Relaxed structures: R-3m Y2C(0001) on R-3c RhF3(0001)

7 cells of Y2C(0001) on 4 of RhF3(0001), with [41-50] along [1-210]; the film is strained by +1.3% and +1.3% in the plane and −0.7% along its normal. The learned potential PET-MAD placed the film on the substrate, for up to three pairs of terminations. DFT then relaxed up to 6 Å on each side of the interface, with the rest of the substrate held and the rest of the film rigid, and the same atoms of each slab alone.

The interface (14 C, 120 F, 40 Rh and 28 Y atoms), relaxed in r2SCAN+rVV10:
202
Lattice="-9.6742 0 0 4.8371 -8.3781 0 0 0 46.08" pbc="T T F"
F -3.618 -8.322 7.095
F -0.828 -7.703 7.136
F -6.036 -4.133 7.095
F -3.247 -3.514 7.136
Rh -4.409 -5.156 7.297
Rh -6.827 -0.967 7.297
F -5.542 -6.8 7.475
F -2.643 -5.969 7.519
F 1.483 -5.413 7.496
F -7.96 -2.611 7.475
F -5.062 -1.779 7.519
F -0.936 -1.224 7.496
F -0.717 -4.305 7.605
F -3.136 -0.116 7.605
Rh 4.748 -8.334 8.543
Rh 2.329 -4.145 8.543
Rh -2.255 -4.366 8.61
Rh -4.674 -0.177 8.61
F -3.981 -6.953 9.715
F 0.787 -7.011 9.704
F 3.16 -5.577 9.681
F -6.4 -2.764 9.715
F -1.631 -2.822 9.704
F 0.741 -1.389 9.681
F -3.982 -4.225 9.802
F 0.836 -4.204 9.825
F -6.401 -0.036 9.802
F -1.582 -0.015 9.825
F -1.444 -5.583 9.905
F -3.862 -1.394 9.905
Rh -2.394 -6.994 10.899
Rh 2.402 -6.973 10.869
Rh -4.813 -2.805 10.899
Rh -0.016 -2.784 10.869
F -0.791 -7.007 12.02
F 4.046 -7.007 12.02
F -3.21 -5.56 12.02
F 1.627 -5.56 12.02
F -5.673 -4.189 12.02
F -0.836 -4.189 12.02
F -3.21 -2.818 12.02
F 1.627 -2.818 12.02
F -5.629 -1.371 12.02
F -0.791 -1.371 12.02
F -8.091 0 12.02
F -3.254 0 12.02
Rh -4.837 -5.585 13.148
Rh 0 -5.585 13.148
Rh -7.256 -1.396 13.148
Rh -2.418 -1.396 13.148
F -1.627 -8.352 14.277
F 3.21 -8.352 14.277
F -4.001 -6.982 14.277
F 0.836 -6.982 14.277
F -1.627 -5.611 14.277
F 3.21 -5.611 14.277
F -4.046 -4.163 14.277
F 0.791 -4.163 14.277
F -6.42 -2.793 14.277
F -1.583 -2.793 14.277
F -4.046 -1.422 14.277
F 0.791 -1.422 14.277
Rh -2.418 -4.189 15.405
Rh 2.419 -4.189 15.405
Rh -4.837 0 15.405
Rh 0 0 15.405
F -5.629 -6.956 16.534
F -0.791 -6.956 16.534
F -3.254 -5.585 16.534
F 1.583 -5.585 16.534
F -5.629 -4.215 16.534
F -0.791 -4.215 16.534
F -8.047 -2.767 16.534
F -3.21 -2.767 16.534
F -5.673 -1.396 16.534
F -0.836 -1.396 16.534
F -8.047 -0.025 16.534
F -3.21 -0.025 16.534
Rh -2.418 -6.982 17.662
Rh 2.419 -6.982 17.662
Rh -4.837 -2.793 17.662
Rh 0 -2.793 17.662
F -4.046 -7.007 18.791
F 0.791 -7.007 18.791
F -1.627 -5.56 18.791
F 3.21 -5.56 18.791
F -4.001 -4.189 18.791
F 0.836 -4.189 18.791
F -6.464 -2.818 18.791
F -1.627 -2.818 18.791
F -4.046 -1.371 18.791
F 0.791 -1.371 18.791
F -6.42 0 18.791
F -1.583 0 18.791
Rh -4.837 -5.585 19.919
Rh 0 -5.585 19.919
Rh -7.256 -1.396 19.919
Rh -2.418 -1.396 19.919
F -3.21 -8.352 21.048
F 1.627 -8.352 21.048
F -0.836 -6.982 21.048
F 4.001 -6.982 21.048
F -3.21 -5.611 21.048
F 1.627 -5.611 21.048
F -5.628 -4.163 21.048
F -0.791 -4.163 21.048
F -3.254 -2.793 21.048
F 1.583 -2.793 21.048
F -5.628 -1.422 21.048
F -0.791 -1.422 21.048
Rh -2.418 -4.189 22.176
Rh 2.418 -4.189 22.176
Rh -4.837 0 22.176
Rh 0 0 22.176
F -4.099 -6.953 23.308
F 0.831 -6.97 23.33
F -1.637 -5.612 23.314
F -6.357 -5.521 23.306
F -4.026 -4.278 23.306
F 0.801 -4.178 23.327
F -6.473 -2.801 23.334
F -1.597 -2.76 23.295
F -4.007 -1.439 23.265
F -6.471 -0.018 23.332
F -1.605 0 23.33
F -8.843 -1.347 23.388
Rh 2.509 -6.908 24.439
Rh -4.807 -2.853 24.392
Rh -2.493 -7.011 24.462
Rh -0.004 -2.771 24.511
F -3.178 -2.796 25.512
F -5.674 -1.44 25.457
F 1.793 -8.282 25.611
F -0.914 -7.046 25.618
F -3.261 -5.532 25.594
F 1.81 -5.495 25.63
F -0.839 -4.165 25.593
F -3.202 -8.368 25.719
F -5.636 -6.937 25.662
F -5.583 -4.063 25.791
F -0.741 -1.522 25.828
F 1.43 -2.868 25.856
Rh 0.126 -5.482 26.674
Rh -4.79 -0.29 26.827
Rh -4.726 -5.486 26.897
Rh -2.576 -1.544 26.918
Rh -7.092 -1.407 26.893
F -1.609 -5.428 27.763
F 0.828 -7.065 27.879
Rh -2.981 -3.921 27.937
F -4.024 -6.964 27.985
F -1.644 -0.326 28.549
F -6.17 -5.749 28.591
F -8.329 -1.271 28.613
F -0.794 -2.941 28.808
F -4.356 -2.631 28.815
F -6.694 -3.081 28.984
F 0.52 -5.137 29.319
F -2.117 -7.564 29.368
Y -5.95 -1.048 29.758
F -3.903 -0.331 29.765
Y -4.387 -7.979 29.868
Y 1.913 -6.763 29.899
Y 1.029 -3.125 30.033
Y -2.387 -1.968 30.013
Y -1.603 -5.539 30.055
Y -5.102 -4.372 30.065
C -3.745 -5.974 31.426
C 3.264 -8.334 31.479
C 2.545 -4.795 31.546
C -7.915 -1.244 31.497
C -0.994 -3.534 31.637
C -4.465 -2.472 31.65
C -0.299 -7.034 31.705
Y -2.349 -7.599 32.639
Y -3.774 -0.353 32.587
Y -5.779 -6.389 32.672
Y 0.457 -5.127 32.744
Y -3.049 -4.008 32.727
Y -6.515 -2.796 32.72
Y -0.284 -1.539 32.708
Y 3.188 -8.288 36.225
Y -0.268 -7.091 36.225
Y -3.723 -5.894 36.225
Y 2.497 -4.698 36.225
Y -0.959 -3.501 36.225
Y -4.413 -2.304 36.225
Y -7.869 -1.107 36.225
C -2.343 -7.494 37.607
C -5.798 -6.297 37.607
C 0.421 -5.1 37.607
C -3.034 -3.903 37.607
C -6.489 -2.706 37.607
C -0.27 -1.509 37.607
C -3.725 -0.312 37.607
Y -4.416 -7.89 38.874
Y 1.803 -6.693 38.874
Y -1.652 -5.496 38.874
Y -5.107 -4.299 38.874
Y 1.112 -3.102 38.874
Y -2.343 -1.905 38.874
Y -5.798 -0.709 38.874

The strained slab of R-3m Y2C(0001) alone (14 C and 28 Y atoms), relaxed in r2SCAN+rVV10:
42
Lattice="-9.6742 0 0 4.8371 -8.3781 0 0 0 22.4" pbc="T T F"
Y -4.421 -7.909 6.941
Y 1.799 -6.712 6.941
Y -1.656 -5.515 6.941
Y -5.111 -4.319 6.941
Y 1.108 -3.122 6.941
Y -2.347 -1.925 6.941
Y -5.803 -0.728 6.941
C 3.176 -8.303 8.124
C -0.279 -7.106 8.124
C -3.734 -5.909 8.124
C 2.486 -4.712 8.124
C -0.97 -3.516 8.124
C -4.425 -2.319 8.124
C -7.88 -1.122 8.124
Y -2.352 -7.515 9.585
Y -5.807 -6.318 9.585
Y 0.412 -5.121 9.585
Y -3.043 -3.924 9.585
Y -6.498 -2.727 9.585
Y -0.279 -1.53 9.585
Y -3.734 -0.334 9.585
Y 3.176 -8.338 12.879
Y -0.279 -7.141 12.879
Y -3.734 -5.944 12.879
Y 2.485 -4.748 12.879
Y -0.97 -3.551 12.879
Y -4.425 -2.354 12.879
Y -7.88 -1.157 12.879
C -2.355 -7.544 14.261
C -5.81 -6.347 14.261
C 0.409 -5.15 14.261
C -3.046 -3.953 14.261
C -6.501 -2.756 14.261
C -0.282 -1.559 14.261
C -3.737 -0.362 14.261
Y -4.428 -7.94 15.529
Y 1.791 -6.743 15.529
Y -1.664 -5.546 15.529
Y -5.119 -4.349 15.529
Y 1.1 -3.152 15.529
Y -2.355 -1.956 15.529
Y -5.81 -0.759 15.529
